Relaxed structures: Fd-3m HfMo2(110) on R-3m NaInSe2(01-12)

3 cells of HfMo2(110) on 4 of NaInSe2(01-12), with [001] along [01-1-1]; the film is strained by −0.4% and −3.5% in the plane and +2.0% along its normal. The learned potential PET-MAD placed the film on the substrate, for up to three pairs of terminations. DFT then relaxed up to 6 Å on each side of the interface, with the rest of the substrate held and the rest of the film rigid, and the same atoms of each slab alone.

The interface (30 Hf, 28 In, 60 Mo, 28 Na and 56 Se atoms), relaxed in r2SCAN+rVV10:
202
Lattice="0 7.27 0 -15.918 0 0 0 0 50.4" pbc="T T F"
Se -15.892 5.424 7.128
Se -11.913 5.424 7.128
Se -7.933 5.424 7.128
Se -3.954 5.424 7.128
Na -15.91 0.602 8.735
Na -11.93 0.602 8.735
Na -7.951 0.602 8.735
Na -3.971 0.602 8.735
In -13.907 4.713 8.69
In -9.927 4.713 8.69
In -5.948 4.713 8.69
In -1.968 4.713 8.69
Se -11.944 3.268 10.171
Se -7.964 3.268 10.171
Se -3.985 3.268 10.171
Se -0.005 3.268 10.171
Se -13.923 6.663 10.535
Se -9.943 6.663 10.535
Se -5.964 6.663 10.535
Se -1.984 6.663 10.535
Na -13.927 1.908 11.974
Na -9.947 1.908 11.974
Na -5.968 1.908 11.974
Na -1.988 1.908 11.974
In -15.916 5.431 12
In -11.937 5.431 12
In -7.957 5.431 12
In -3.978 5.431 12
Se -13.928 4.356 13.57
Se -9.949 4.356 13.57
Se -5.969 4.356 13.57
Se -1.99 4.356 13.57
Se -11.938 0.382 13.682
Se -7.959 0.382 13.682
Se -3.98 0.382 13.682
Se 0 0.382 13.682
Na -11.938 2.913 15.261
Na -7.959 2.913 15.261
Na -3.98 2.913 15.261
Na 0 2.913 15.261
In -13.928 6.548 15.261
In -9.949 6.548 15.261
In -5.969 6.548 15.261
In -1.99 6.548 15.261
Se -11.938 5.445 16.839
Se -7.959 5.445 16.839
Se -3.98 5.445 16.839
Se 0 5.445 16.839
Se -13.928 1.471 16.952
Se -9.949 1.471 16.952
Se -5.969 1.471 16.952
Se -1.99 1.471 16.952
In -11.938 0.367 18.531
In -7.959 0.367 18.531
In -3.98 0.367 18.531
In 0 0.367 18.531
Na -13.928 4.003 18.531
Na -9.949 4.003 18.531
Na -5.969 4.003 18.531
Na -1.99 4.003 18.531
Se -13.928 6.534 20.109
Se -9.949 6.534 20.109
Se -5.969 6.534 20.109
Se -1.99 6.534 20.109
Se -11.938 2.56 20.222
Se -7.959 2.56 20.222
Se -3.98 2.56 20.222
Se 0 2.56 20.222
In -13.928 1.457 21.8
In -9.949 1.457 21.8
In -5.969 1.457 21.8
In -1.99 1.457 21.8
Na -11.938 5.092 21.8
Na -7.959 5.092 21.8
Na -3.98 5.092 21.8
Na 0 5.092 21.8
Se -11.938 0.353 23.379
Se -7.959 0.353 23.379
Se -3.98 0.353 23.379
Se 0 0.353 23.379
Se -13.928 3.65 23.491
Se -9.949 3.65 23.491
Se -5.969 3.65 23.491
Se -1.99 3.65 23.491
In -15.91 2.538 25.044
In -7.968 2.537 25.044
In -11.939 2.548 25.073
In -3.979 2.57 25.069
Na -13.925 6.118 25.063
Na -9.955 6.117 25.063
Na -5.955 6.136 25.077
Na -2.005 6.137 25.079
Se -13.943 1.448 26.633
Se -9.935 1.447 26.632
Se -5.983 1.43 26.592
Se -1.976 1.435 26.594
Se -3.981 4.734 26.795
Se -15.881 4.645 26.854
Se -11.94 4.571 26.897
Se -8 4.64 26.854
Na -11.939 7.144 27.719
Na -15.837 7.173 27.914
Na -8.04 7.168 27.907
Na -3.978 0.173 28.141
In -5.968 3.578 28.408
In -1.993 3.585 28.411
In -13.998 3.589 28.624
In -9.886 3.585 28.624
Se -6.779 0.763 30.173
Se -1.208 0.761 30.171
Se -11.953 0.86 30.228
Se -3.993 5.469 30.266
Mo -5.344 3.158 31.121
Mo -2.64 3.156 31.121
Mo -7.88 3.09 31.236
Mo -0.105 3.092 31.235
Mo -13.296 3.144 31.321
Mo -10.606 3.147 31.319
Hf -14.619 0.396 31.485
Hf -9.288 0.397 31.483
Hf -11.954 5.731 31.479
Hf -3.994 0.518 31.605
Hf -6.597 5.763 31.558
Hf -1.391 5.763 31.558
Mo -14.601 4.89 32.58
Mo -9.305 4.89 32.58
Mo -6.672 1.339 32.73
Mo -1.316 1.339 32.729
Mo -11.953 1.305 32.771
Mo -3.994 4.84 32.784
Hf -14.603 2.211 34.037
Hf -9.303 2.212 34.036
Hf -3.994 2.215 34.096
Hf -11.953 3.995 34.081
Hf -6.65 3.981 34.061
Hf -1.338 3.981 34.061
Mo -15.916 6.714 34.062
Mo -13.289 6.716 34.062
Mo -10.618 6.718 34.062
Mo -7.991 6.713 34.062
Mo -5.332 6.747 34.109
Mo -2.656 6.747 34.109
Mo -1.34 1.28 35.45
Mo -14.613 4.91 35.428
Mo -9.293 4.91 35.428
Mo -3.994 4.908 35.449
Mo -11.953 1.278 35.454
Mo -6.648 1.28 35.45
Hf -14.606 0.367 36.803
Hf -9.3 0.367 36.803
Hf -3.994 0.367 36.803
Mo -13.279 3.09 36.803
Mo -10.627 3.092 36.804
Mo -7.973 3.09 36.803
Mo -5.321 3.092 36.804
Mo -2.667 3.09 36.803
Mo -0.014 3.092 36.804
Hf -11.953 5.817 36.803
Hf -6.647 5.817 36.803
Hf -1.341 5.817 36.803
Mo -11.953 1.274 38.162
Mo -6.647 1.274 38.162
Mo -1.341 1.274 38.162
Mo -14.605 4.908 38.162
Mo -9.299 4.908 38.162
Mo -3.993 4.908 38.162
Hf -14.606 2.182 39.51
Hf -9.3 2.182 39.51
Hf -3.994 2.182 39.51
Hf -11.953 4.009 39.51
Hf -6.647 4.009 39.51
Hf -1.341 4.009 39.51
Mo -13.278 6.728 39.494
Mo -10.625 6.727 39.492
Mo -7.972 6.728 39.494
Mo -5.319 6.727 39.492
Mo -2.666 6.728 39.494
Mo -0.013 6.727 39.492
Mo -11.95 1.258 40.842
Mo -6.644 1.258 40.842
Mo -1.338 1.258 40.842
Mo -14.605 4.928 40.841
Mo -9.299 4.928 40.841
Mo -3.993 4.928 40.841
Hf -14.601 0.36 42.17
Hf -9.295 0.36 42.17
Hf -3.989 0.36 42.17
Mo -13.279 3.092 42.222
Mo -10.624 3.088 42.226
Mo -7.973 3.092 42.222
Mo -5.318 3.088 42.226
Mo -2.667 3.092 42.222
Mo -0.012 3.088 42.226
Hf -11.949 5.829 42.164
Hf -6.643 5.829 42.164
Hf -1.337 5.829 42.164
Mo -11.947 1.24 43.375
Mo -6.641 1.24 43.375
Mo -1.335 1.24 43.375
Mo -14.595 4.939 43.37
Mo -9.289 4.939 43.37
Mo -3.983 4.939 43.37

The strained slab of Fd-3m HfMo2(110) alone (30 Hf and 60 Mo atoms), relaxed in r2SCAN+rVV10:
90
Lattice="0 7.27 0 -15.918 0 0 0 0 25.6" pbc="T T F"
Mo -13.269 3.074 6.818
Mo -10.617 3.093 6.816
Mo -7.967 3.072 6.817
Mo -5.308 3.094 6.819
Mo -2.657 3.073 6.815
Mo -0.007 3.095 6.817
Hf -14.607 0.398 6.921
Hf -9.301 0.397 6.921
Hf -3.995 0.397 6.921
Hf -11.954 5.769 6.921
Hf -6.648 5.768 6.921
Hf -1.342 5.769 6.921
Mo -11.953 1.283 8.067
Mo -6.648 1.283 8.066
Mo -1.342 1.282 8.068
Mo -14.606 4.883 8.066
Mo -9.3 4.884 8.068
Mo -3.994 4.884 8.067
Hf -14.607 2.204 9.45
Hf -9.301 2.204 9.449
Hf -3.994 2.204 9.45
Hf -11.954 3.962 9.45
Hf -6.648 3.962 9.45
Hf -1.342 3.962 9.45
Mo -13.283 6.716 9.466
Mo -10.63 6.72 9.466
Mo -7.977 6.717 9.466
Mo -5.324 6.72 9.466
Mo -2.671 6.716 9.466
Mo -0.018 6.72 9.466
Mo -11.954 1.263 10.842
Mo -6.649 1.263 10.841
Mo -1.343 1.263 10.842
Mo -14.608 4.903 10.842
Mo -9.302 4.903 10.842
Mo -3.996 4.903 10.842
Hf -14.607 0.359 12.189
Hf -9.301 0.359 12.189
Hf -3.995 0.359 12.189
Mo -13.28 3.082 12.188
Mo -10.628 3.084 12.189
Mo -7.974 3.082 12.188
Mo -5.322 3.084 12.189
Mo -2.668 3.082 12.188
Mo -0.016 3.084 12.189
Hf -11.954 5.809 12.189
Hf -6.648 5.809 12.189
Hf -1.342 5.809 12.189
Mo -11.954 1.266 13.547
Mo -6.648 1.266 13.547
Mo -1.342 1.266 13.547
Mo -14.607 4.9 13.548
Mo -9.301 4.9 13.548
Mo -3.995 4.9 13.548
Hf -14.608 2.174 14.896
Hf -9.302 2.174 14.896
Hf -3.996 2.174 14.896
Hf -11.955 4.001 14.895
Hf -6.649 4.001 14.895
Hf -1.343 4.001 14.895
Mo -13.28 6.72 14.879
Mo -10.626 6.719 14.877
Mo -7.974 6.72 14.879
Mo -5.32 6.719 14.877
Mo -2.668 6.72 14.879
Mo -0.014 6.719 14.877
Mo -11.952 1.251 16.227
Mo -6.646 1.251 16.227
Mo -1.34 1.251 16.227
Mo -14.606 4.92 16.226
Mo -9.3 4.92 16.226
Mo -3.994 4.92 16.226
Hf -11.951 5.821 17.55
Hf -6.645 5.821 17.55
Hf -1.339 5.821 17.55
Hf -14.603 0.353 17.555
Hf -9.297 0.353 17.555
Hf -3.991 0.353 17.555
Mo -13.28 3.085 17.607
Mo -10.625 3.08 17.611
Mo -7.974 3.085 17.607
Mo -5.319 3.08 17.611
Mo -2.668 3.085 17.607
Mo -0.013 3.08 17.611
Mo -11.948 1.232 18.76
Mo -6.642 1.232 18.76
Mo -1.336 1.232 18.76
Mo -14.596 4.931 18.755
Mo -9.29 4.931 18.755
Mo -3.984 4.931 18.755

The interface (30 Hf, 28 In, 60 Mo, 28 Na and 56 Se atoms), relaxed in r2SCAN+rVV10:
202
Lattice="0 7.27 0 -15.918 0 0 0 0 50.4" pbc="T T F"
Se -15.892 5.424 6.998
Se -11.913 5.424 6.998
Se -7.933 5.424 6.998
Se -3.954 5.424 6.998
Na -15.91 0.602 8.606
Na -11.93 0.602 8.606
Na -7.951 0.602 8.606
Na -3.971 0.602 8.606
In -13.907 4.713 8.561
In -9.927 4.713 8.561
In -5.948 4.713 8.561
In -1.968 4.713 8.561
Se -11.944 3.268 10.041
Se -7.964 3.268 10.041
Se -3.985 3.268 10.041
Se -0.005 3.268 10.041
Se -13.923 6.663 10.405
Se -9.943 6.663 10.405
Se -5.964 6.663 10.405
Se -1.984 6.663 10.405
Na -13.927 1.908 11.844
Na -9.947 1.908 11.844
Na -5.968 1.908 11.844
Na -1.988 1.908 11.844
In -15.916 5.431 11.871
In -11.937 5.431 11.871
In -7.957 5.431 11.871
In -3.978 5.431 11.871
Se -13.928 4.356 13.44
Se -9.949 4.356 13.44
Se -5.969 4.356 13.44
Se -1.99 4.356 13.44
Se -11.938 0.382 13.553
Se -7.959 0.382 13.553
Se -3.98 0.382 13.553
Se 0 0.382 13.553
Na -11.938 2.913 15.131
Na -7.959 2.913 15.131
Na -3.98 2.913 15.131
Na 0 2.913 15.131
In -13.928 6.548 15.131
In -9.949 6.548 15.131
In -5.969 6.548 15.131
In -1.99 6.548 15.131
Se -11.938 5.445 16.71
Se -7.959 5.445 16.71
Se -3.98 5.445 16.71
Se 0 5.445 16.71
Se -13.928 1.471 16.822
Se -9.949 1.471 16.822
Se -5.969 1.471 16.822
Se -1.99 1.471 16.822
In -11.938 0.367 18.401
In -7.959 0.367 18.401
In -3.98 0.367 18.401
In 0 0.367 18.401
Na -13.928 4.003 18.401
Na -9.949 4.003 18.401
Na -5.969 4.003 18.401
Na -1.99 4.003 18.401
Se -13.928 6.534 19.979
Se -9.949 6.534 19.979
Se -5.969 6.534 19.979
Se -1.99 6.534 19.979
Se -11.938 2.56 20.092
Se -7.959 2.56 20.092
Se -3.98 2.56 20.092
Se 0 2.56 20.092
In -13.928 1.457 21.671
In -9.949 1.457 21.671
In -5.969 1.457 21.671
In -1.99 1.457 21.671
Na -11.938 5.092 21.671
Na -7.959 5.092 21.671
Na -3.98 5.092 21.671
Na 0 5.092 21.671
Se -11.938 0.353 23.249
Se -7.959 0.353 23.249
Se -3.98 0.353 23.249
Se 0 0.353 23.249
Se -13.928 3.65 23.362
Se -9.949 3.65 23.362
Se -5.969 3.65 23.362
Se -1.99 3.65 23.362
In -15.885 2.529 24.935
In -11.939 2.539 24.947
In -7.995 2.528 24.936
Na -6.031 6.134 24.878
Na -1.93 6.134 24.876
In -3.982 2.467 24.958
Na -13.932 6.17 24.963
Na -9.947 6.171 24.965
Se -13.926 1.449 26.447
Se -9.955 1.449 26.449
Se -5.928 1.318 26.491
Se -2.038 1.319 26.491
Se -7.818 4.626 26.666
Se -0.145 4.626 26.666
Se -11.941 4.868 26.675
Na -7.786 7.137 27.793
Na -0.177 7.138 27.785
Se -3.982 4.063 28.099
In -13.844 3.864 28.283
In -10.038 3.866 28.282
Na -11.945 0.757 28.429
Na -3.984 7.079 28.372
In -6.704 2.925 28.641
In -1.262 2.926 28.641
Se -14.241 6.863 29.649
Se -9.652 6.861 29.648
Mo -3.983 2.722 30.241
Se -6.295 5.795 30.335
Se -1.679 5.796 30.336
Mo -14.727 2.42 30.46
Mo -9.164 2.419 30.46
Mo -7.885 0.417 31.547
Mo -0.092 0.419 31.547
Mo -5.285 0.598 31.529
Mo -2.694 0.6 31.525
Hf -11.948 3.14 31.647
Hf -6.648 3.197 31.646
Hf -1.328 3.199 31.647
Hf -14.583 4.998 31.62
Hf -9.313 4.997 31.618
Mo -13.185 0.461 31.728
Mo -10.709 0.461 31.727
Hf -3.988 5.083 31.7
Mo -3.989 2.363 32.947
Mo -11.948 5.887 32.937
Mo -6.691 5.936 32.948
Mo -1.286 5.938 32.948
Mo -14.604 2.28 32.958
Mo -9.291 2.279 32.958
Hf -6.631 1.374 34.285
Hf -1.347 1.374 34.285
Mo -13.276 4.117 34.315
Mo -10.62 4.117 34.315
Mo -7.972 4.116 34.322
Mo -5.316 4.141 34.324
Mo -2.662 4.142 34.324
Mo -0.006 4.117 34.322
Hf -14.618 6.835 34.309
Hf -9.278 6.835 34.309
Hf -3.989 6.876 34.284
Hf -11.948 1.383 34.364
Mo -14.611 2.297 35.68
Mo -9.285 2.296 35.679
Mo -3.989 2.318 35.676
Mo -11.948 5.923 35.704
Mo -6.633 5.949 35.685
Mo -1.345 5.95 35.685
Mo -13.274 0.487 37.045
Mo -10.622 0.489 37.046
Mo -7.968 0.487 37.045
Mo -5.316 0.489 37.046
Mo -2.662 0.487 37.045
Mo -0.01 0.489 37.046
Hf -11.948 3.214 37.045
Hf -6.642 3.214 37.045
Hf -1.336 3.214 37.045
Hf -14.601 5.034 37.045
Hf -9.295 5.034 37.045
Hf -3.989 5.034 37.045
Mo -14.602 2.309 38.392
Mo -9.296 2.309 38.392
Mo -3.99 2.309 38.392
Mo -11.95 5.94 38.383
Mo -6.644 5.94 38.383
Mo -1.339 5.94 38.383
Hf -11.95 1.38 39.733
Hf -6.644 1.38 39.733
Hf -1.338 1.38 39.733
Mo -13.26 4.15 39.742
Mo -10.638 4.151 39.741
Mo -7.954 4.15 39.742
Mo -5.332 4.151 39.741
Mo -2.648 4.15 39.742
Mo -0.026 4.151 39.741
Hf -14.602 6.857 39.757
Hf -9.296 6.857 39.757
Hf -3.99 6.857 39.757
Mo -14.601 2.292 41.039
Mo -9.295 2.292 41.039
Mo -3.989 2.292 41.039
Mo -11.945 5.951 41.213
Mo -6.639 5.951 41.213
Mo -1.333 5.951 41.213
Mo -10.663 0.418 42.447
Mo -5.357 0.418 42.447
Mo -0.051 0.418 42.447
Hf -11.948 3.122 42.371
Hf -6.642 3.122 42.371
Hf -1.336 3.122 42.371
Hf -14.599 4.976 42.35
Hf -9.293 4.976 42.35
Hf -3.987 4.976 42.35
Mo -13.225 0.421 42.451
Mo -7.919 0.421 42.451
Mo -2.613 0.421 42.451
Mo -14.6 2.268 43.497
Mo -9.294 2.268 43.497
Mo -3.988 2.268 43.497

The strained slab of Fd-3m HfMo2(110) alone (30 Hf and 60 Mo atoms), relaxed in r2SCAN+rVV10:
90
Lattice="0 7.27 0 -15.918 0 0 0 0 25.92" pbc="T T F"
Mo -14.61 2.241 6.423
Mo -9.304 2.241 6.423
Mo -3.998 2.241 6.423
Mo -13.255 0.405 7.524
Mo -10.659 0.405 7.525
Mo -7.949 0.405 7.525
Mo -5.353 0.405 7.525
Mo -2.643 0.405 7.525
Mo -0.047 0.405 7.525
Hf -11.957 3.114 7.639
Hf -6.651 3.114 7.639
Hf -1.345 3.114 7.639
Hf -14.61 4.946 7.629
Hf -9.304 4.946 7.629
Hf -3.998 4.946 7.629
Mo -11.957 5.925 8.778
Mo -6.651 5.925 8.778
Mo -1.345 5.925 8.778
Mo -14.61 2.252 8.944
Mo -9.304 2.252 8.944
Mo -3.998 2.252 8.944
Hf -11.957 1.312 10.231
Hf -6.651 1.312 10.231
Hf -1.345 1.312 10.231
Mo -13.275 4.078 10.249
Mo -10.64 4.078 10.249
Mo -7.969 4.078 10.249
Mo -5.334 4.078 10.249
Mo -2.663 4.078 10.249
Mo -0.028 4.078 10.249
Hf -14.61 6.781 10.219
Hf -9.304 6.781 10.219
Hf -3.998 6.781 10.219
Mo -14.61 2.226 11.62
Mo -9.305 2.226 11.62
Mo -3.998 2.226 11.62
Mo -11.957 5.878 11.599
Mo -6.651 5.878 11.599
Mo -1.345 5.878 11.599
Mo -13.284 0.428 12.963
Mo -10.631 0.429 12.964
Mo -7.978 0.428 12.963
Mo -5.325 0.429 12.964
Mo -2.672 0.428 12.963
Mo -0.019 0.429 12.964
Hf -11.958 3.154 12.964
Hf -6.652 3.154 12.964
Hf -1.346 3.154 12.964
Hf -14.611 4.974 12.964
Hf -9.305 4.974 12.964
Hf -3.999 4.974 12.964
Mo -14.612 2.249 14.31
Mo -9.306 2.249 14.31
Mo -4 2.249 14.31
Mo -11.96 5.88 14.301
Mo -6.654 5.88 14.301
Mo -1.348 5.88 14.301
Hf -11.96 1.32 15.651
Hf -6.654 1.32 15.651
Hf -1.348 1.32 15.651
Mo -13.27 4.091 15.66
Mo -10.648 4.091 15.659
Mo -7.963 4.091 15.66
Mo -5.342 4.091 15.659
Mo -2.657 4.091 15.66
Mo -0.036 4.091 15.659
Hf -14.612 6.797 15.675
Hf -9.306 6.797 15.675
Hf -4 6.797 15.675
Mo -14.61 2.232 16.957
Mo -9.304 2.232 16.957
Mo -3.998 2.232 16.957
Mo -11.954 5.891 17.131
Mo -6.648 5.891 17.131
Mo -1.342 5.891 17.131
Hf -11.958 3.063 18.289
Hf -6.652 3.063 18.289
Hf -1.346 3.063 18.289
Hf -14.608 4.916 18.268
Hf -9.303 4.916 18.268
Hf -3.997 4.916 18.268
Mo -13.235 0.361 18.369
Mo -10.672 0.358 18.365
Mo -7.929 0.361 18.369
Mo -5.366 0.358 18.365
Mo -2.623 0.361 18.369
Mo -0.06 0.358 18.365
Mo -14.609 2.208 19.416
Mo -9.303 2.208 19.416
Mo -3.997 2.208 19.416

The interface (30 Hf, 28 In, 60 Mo, 28 Na and 56 Se atoms), relaxed in r2SCAN+rVV10:
202
Lattice="0 7.27 0 -15.918 0 0 0 0 50.4" pbc="T T F"
Se -15.892 5.424 7.199
Se -11.913 5.424 7.199
Se -7.933 5.424 7.199
Se -3.954 5.424 7.199
Na -15.91 0.602 8.806
Na -11.93 0.602 8.806
Na -7.951 0.602 8.806
Na -3.971 0.602 8.806
In -13.907 4.713 8.761
In -9.927 4.713 8.761
In -5.948 4.713 8.761
In -1.968 4.713 8.761
Se -11.944 3.268 10.242
Se -7.964 3.268 10.242
Se -3.985 3.268 10.242
Se -0.005 3.268 10.242
Se -13.923 6.663 10.606
Se -9.943 6.663 10.606
Se -5.964 6.663 10.606
Se -1.984 6.663 10.606
Na -13.927 1.908 12.045
Na -9.947 1.908 12.045
Na -5.968 1.908 12.045
Na -1.988 1.908 12.045
In -15.916 5.431 12.072
In -11.937 5.431 12.072
In -7.957 5.431 12.072
In -3.978 5.431 12.072
Se -13.928 4.356 13.641
Se -9.949 4.356 13.641
Se -5.969 4.356 13.641
Se -1.99 4.356 13.641
Se -11.938 0.382 13.753
Se -7.959 0.382 13.753
Se -3.98 0.382 13.753
Se 0 0.382 13.753
Na -11.938 2.913 15.332
Na -7.959 2.913 15.332
Na -3.98 2.913 15.332
Na 0 2.913 15.332
In -13.928 6.548 15.332
In -9.949 6.548 15.332
In -5.969 6.548 15.332
In -1.99 6.548 15.332
Se -11.938 5.445 16.91
Se -7.959 5.445 16.91
Se -3.98 5.445 16.91
Se 0 5.445 16.91
Se -13.928 1.471 17.023
Se -9.949 1.471 17.023
Se -5.969 1.471 17.023
Se -1.99 1.471 17.023
In -11.938 0.367 18.602
In -7.959 0.367 18.602
In -3.98 0.367 18.602
In 0 0.367 18.602
Na -13.928 4.003 18.602
Na -9.949 4.003 18.602
Na -5.969 4.003 18.602
Na -1.99 4.003 18.602
Se -13.928 6.534 20.18
Se -9.949 6.534 20.18
Se -5.969 6.534 20.18
Se -1.99 6.534 20.18
Se -11.938 2.56 20.293
Se -7.959 2.56 20.293
Se -3.98 2.56 20.293
Se 0 2.56 20.293
In -13.928 1.457 21.871
In -9.949 1.457 21.871
In -5.969 1.457 21.871
In -1.99 1.457 21.871
Na -11.938 5.092 21.871
Na -7.959 5.092 21.871
Na -3.98 5.092 21.871
Na 0 5.092 21.871
Se -11.938 0.353 23.45
Se -7.959 0.353 23.45
Se -3.98 0.353 23.45
Se 0 0.353 23.45
Se -13.928 3.65 23.562
Se -9.949 3.65 23.562
Se -5.969 3.65 23.562
Se -1.99 3.65 23.562
In -15.888 2.522 25.1
In -4.028 2.559 25.099
Na -5.958 6.212 25.063
Na -2.005 6.152 25.094
In -11.86 2.538 25.199
In -8.011 2.509 25.16
Na -13.809 6.117 25.168
Na -10.021 6.226 25.202
Se -7.92 4.793 26.609
Se -13.912 1.37 26.704
Se -5.966 1.505 26.74
Se -2.019 1.558 26.669
Se -9.932 1.521 26.805
Se -15.846 4.692 26.892
Se -4.088 4.733 26.893
Se -11.841 4.683 27.005
Na -7.921 7.129 27.909
Na -0.125 7.244 27.911
Na -3.934 7.237 27.964
In -2.038 3.848 28.409
In -13.919 3.442 28.459
In -6.149 3.744 28.555
In -9.632 3.857 28.654
Na -12.796 6.32 29.076
Se -8.347 1.153 30.231
Se -11.759 1.385 30.165
Se -0.556 1.541 30.197
Se -4.037 1.614 30.165
Mo -7.695 3.466 30.982
Mo -2.278 3.233 31.111
Mo -12.959 3.354 31.137
Mo -10.177 6.905 31.143
Mo -15.468 6.813 31.275
Mo -4.981 6.836 31.274
Hf -10.207 2.37 32.337
Hf -2.268 0.525 32.368
Mo -11.522 5.092 32.413
Mo -8.912 5.072 32.423
Mo -3.569 5.052 32.424
Mo -0.946 5.051 32.45
Hf -12.879 0.519 32.496
Hf -15.47 2.422 32.497
Hf -4.943 2.423 32.525
Mo -6.259 5.041 32.466
Mo -14.166 5.067 32.486
Hf -7.506 0.502 32.578
Mo -2.24 3.247 33.815
Mo -12.853 3.275 33.818
Mo -7.559 3.272 33.779
Mo -15.52 6.915 33.8
Mo -10.196 6.929 33.798
Mo -4.893 6.911 33.808
Mo -0.92 1.45 35.146
Mo -11.532 1.459 35.15
Mo -8.879 1.464 35.144
Hf -10.205 4.178 35.147
Mo -14.18 1.446 35.168
Mo -6.223 1.464 35.182
Mo -3.572 1.452 35.151
Hf -15.513 4.184 35.187
Hf -4.896 4.183 35.179
Hf -12.845 5.994 35.184
Hf -7.556 5.985 35.191
Hf -2.249 5.994 35.153
Mo -12.859 3.272 36.524
Mo -7.553 3.272 36.524
Mo -2.247 3.272 36.524
Mo -15.512 6.907 36.524
Mo -10.206 6.907 36.524
Mo -4.9 6.907 36.524
Hf -12.859 0.545 37.882
Hf -7.553 0.545 37.882
Hf -2.247 0.545 37.882
Hf -15.512 2.365 37.882
Hf -10.206 2.365 37.882
Hf -4.9 2.365 37.882
Mo -14.185 5.089 37.882
Mo -11.533 5.09 37.882
Mo -8.879 5.089 37.882
Mo -6.227 5.09 37.882
Mo -3.573 5.089 37.882
Mo -0.921 5.09 37.882
Mo -12.861 3.257 39.214
Mo -7.555 3.257 39.214
Mo -2.249 3.257 39.214
Mo -15.513 6.921 39.215
Mo -10.207 6.921 39.215
Mo -4.901 6.921 39.215
Mo -14.187 1.452 40.602
Mo -11.533 1.455 40.601
Mo -8.881 1.452 40.602
Mo -6.227 1.455 40.601
Mo -3.575 1.452 40.602
Mo -0.921 1.455 40.601
Hf -15.512 4.215 40.562
Hf -10.206 4.215 40.562
Hf -4.9 4.215 40.562
Hf -12.862 5.968 40.561
Hf -7.556 5.968 40.561
Hf -2.25 5.968 40.561
Mo -12.856 3.301 42.008
Mo -7.55 3.301 42.008
Mo -2.244 3.301 42.008
Mo -15.511 6.877 42.011
Mo -10.205 6.877 42.011
Mo -4.899 6.877 42.011
Hf -12.861 0.478 43.119
Hf -7.555 0.478 43.119
Hf -2.249 0.478 43.119
Hf -15.511 2.43 43.119
Hf -10.205 2.43 43.119
Hf -4.899 2.43 43.119
Mo -14.173 5.087 43.231
Mo -11.526 5.093 43.219
Mo -8.867 5.087 43.231
Mo -6.22 5.093 43.219
Mo -3.561 5.087 43.231
Mo -0.914 5.093 43.219

The strained slab of Fd-3m HfMo2(110) alone (30 Hf and 60 Mo atoms), relaxed in r2SCAN+rVV10:
90
Lattice="0 7.27 0 -15.918 0 0 0 0 25.6" pbc="T T F"
Mo -12.854 3.115 6.857
Mo -7.548 3.115 6.858
Mo -2.242 3.115 6.857
Mo -15.507 7.011 6.858
Mo -10.201 7.011 6.858
Mo -4.895 7.011 6.858
Mo -14.181 5.063 7.922
Mo -11.529 5.062 7.922
Mo -8.876 5.063 7.922
Mo -6.223 5.062 7.922
Mo -3.569 5.063 7.922
Mo -0.917 5.062 7.922
Hf -12.855 0.512 8.059
Hf -7.549 0.512 8.059
Hf -2.243 0.512 8.059
Hf -15.508 2.344 8.059
Hf -10.202 2.344 8.059
Hf -4.896 2.344 8.059
Mo -12.855 3.237 9.343
Mo -7.549 3.237 9.343
Mo -2.243 3.237 9.343
Mo -15.508 6.888 9.342
Mo -10.202 6.888 9.342
Mo -4.896 6.888 9.342
Mo -14.182 1.427 10.716
Mo -11.528 1.427 10.716
Mo -8.876 1.427 10.716
Mo -6.223 1.427 10.716
Mo -3.57 1.427 10.716
Mo -0.916 1.427 10.716
Hf -15.508 4.16 10.68
Hf -10.202 4.16 10.68
Hf -4.896 4.16 10.68
Hf -12.855 5.965 10.68
Hf -7.549 5.965 10.68
Hf -2.243 5.965 10.68
Mo -12.855 3.245 12.052
Mo -7.549 3.245 12.052
Mo -2.243 3.245 12.052
Mo -15.508 6.88 12.052
Mo -10.203 6.88 12.052
Mo -4.897 6.88 12.052
Hf -12.856 0.518 13.41
Hf -7.55 0.518 13.41
Hf -2.244 0.518 13.41
Hf -15.509 2.338 13.41
Hf -10.203 2.338 13.41
Hf -4.897 2.338 13.41
Mo -14.182 5.062 13.41
Mo -11.529 5.063 13.41
Mo -8.876 5.062 13.41
Mo -6.223 5.063 13.41
Mo -3.57 5.062 13.41
Mo -0.917 5.063 13.41
Mo -12.857 3.23 14.742
Mo -7.551 3.23 14.742
Mo -2.245 3.23 14.742
Mo -15.51 6.894 14.743
Mo -10.204 6.894 14.743
Mo -4.898 6.894 14.743
Mo -14.184 1.425 16.13
Mo -11.53 1.428 16.129
Mo -8.878 1.425 16.13
Mo -6.224 1.428 16.129
Mo -3.572 1.425 16.13
Mo -0.918 1.428 16.129
Hf -15.509 4.188 16.09
Hf -10.203 4.188 16.09
Hf -4.897 4.188 16.09
Hf -12.859 5.941 16.089
Hf -7.553 5.941 16.089
Hf -2.247 5.941 16.089
Mo -12.852 3.273 17.536
Mo -7.546 3.273 17.536
Mo -2.24 3.273 17.536
Mo -15.508 6.85 17.539
Mo -10.201 6.85 17.539
Mo -4.896 6.85 17.539
Hf -12.857 0.45 18.647
Hf -7.551 0.45 18.647
Hf -2.245 0.45 18.647
Hf -15.508 2.403 18.646
Hf -10.202 2.403 18.646
Hf -4.896 2.403 18.646
Mo -11.522 5.066 18.747
Mo -6.216 5.066 18.747
Mo -0.91 5.066 18.747
Mo -14.17 5.059 18.758
Mo -8.864 5.059 18.758
Mo -3.558 5.059 18.758
